Relaxed surfaces of Li7Si2 (P-3m1)

Miller indices refer to the conventional cell with roughly a = 4.3 Å, c = 8.0 Å. A slab's termination, or an adsorbate's site, needn't be the most stable one. Unless it was free, the lattice is the bulk crystal's, which may come from another functional.

A (0001) slab (14 Li and 4 Si atoms), relaxed in r2SCAN:
18
Lattice="4.3845 0 0 -2.1923 3.7971 0 0 0 28.8406" pbc="T T F"
Li 2.192 1.266 7.112
Li 0 0 7.881
Si 0 2.531 8.474
Li 2.192 1.266 9.619
Li 0 0 10.391
Li 0 2.531 11.234
Si 2.192 1.266 12.319
Li 0 0 12.928
Li 0 2.531 13.818
Li 2.192 1.266 15.023
Li 0 0 15.912
Si 0 2.531 16.522
Li 2.192 1.266 17.607
Li 0 0 18.449
Li 0 2.531 19.221
Si 2.192 1.266 20.366
Li 0 0 20.959
Li 0 2.531 21.728

A (10-10) slab (42 Li and 12 Si atoms), relaxed in r2SCAN:
54
Lattice="8.0005 0 0 0 8.769 0 0 0 25.4513" pbc="T T F"
Li 6.13 8.767 7.015
Li 5.024 4.386 7.099
Li 7.783 4.385 7.384
Li 3.423 2.109 8.241
Li 3.421 6.658 8.237
Li 0.67 1.987 8.335
Li 0.66 6.785 8.342
Si 6.071 2.289 8.379
Si 6.064 6.482 8.376
Si 1.891 4.38 9.206
Li 4.653 8.76 9.454
Si 1.974 0.004 9.551
Li 7.205 -0.001 9.551
Li 4.593 4.388 9.603
Li 7.141 4.397 9.721
Li 2.429 2.266 10.708
Li 2.413 6.504 10.701
Li 5.362 2.163 10.857
Li 7.835 2.153 10.915
Li 5.355 6.597 10.889
Li 7.823 6.637 10.938
Li 0.856 0.005 12.034
Li 0.837 4.39 12.006
Li 3.408 8.753 11.994
Li 3.391 4.397 12.104
Si 6.125 0.007 12.17
Si 6.083 4.366 12.169
Si 1.918 2.211 13.282
Li 4.609 2.18 13.347
Si 1.875 6.57 13.281
Li 7.164 2.187 13.446
Li 7.145 6.572 13.418
Li 4.593 6.592 13.458
Li 0.165 4.424 14.536
Li 0.178 8.709 14.513
Li 2.638 4.414 14.594
Li 2.646 8.749 14.562
Li 5.571 4.31 14.743
Li 5.587 0.072 14.751
Li 0.86 2.18 15.731
Li 3.408 2.188 15.848
Li 0.796 6.578 15.9
Si 6.026 6.573 15.9
Li 3.347 6.586 15.997
Si 6.109 2.197 16.246
Si 1.937 0.095 17.075
Si 1.93 4.287 17.072
Li 7.331 4.59 17.116
Li 7.341 8.561 17.109
Li 4.577 4.468 17.21
Li 4.58 8.687 17.214
Li 0.218 2.192 18.068
Li 2.977 2.19 18.352
Li 1.871 6.579 18.436

A (10-11) slab (21 Li and 6 Si atoms), relaxed in r2SCAN:
27
Lattice="4.3845 0 0 2.1923 8.8558 0 0 0 23.9122" pbc="T T F"
Li 4.383 5.564 7.123
Li 2.191 3.096 7.323
Li 4.383 0.497 7.548
Si 4.381 7.831 8.385
Si 4.384 3.393 8.674
Li 2.191 5.848 8.681
Li 2.192 1.38 9.326
Li 2.19 7.98 9.813
Li 4.383 5.775 10.087
Li 2.192 3.774 10.359
Li 4.385 1.784 10.744
Li 4.383 8.077 11.166
Si 2.19 6.195 11.682
Li 4.385 3.972 11.956
Si 2.194 1.748 12.23
Li 2.194 8.722 12.746
Li 4.384 6.16 13.168
Li 2.193 4.169 13.553
Li 4.386 2.168 13.825
Li 4.387 8.819 14.099
Li 2.192 6.564 14.586
Li 2.194 2.095 15.231
Si 4.385 4.55 15.239
Si 4.388 0.112 15.527
Li 4.386 7.446 16.364
Li 2.193 4.847 16.59
Li 4.386 2.379 16.789
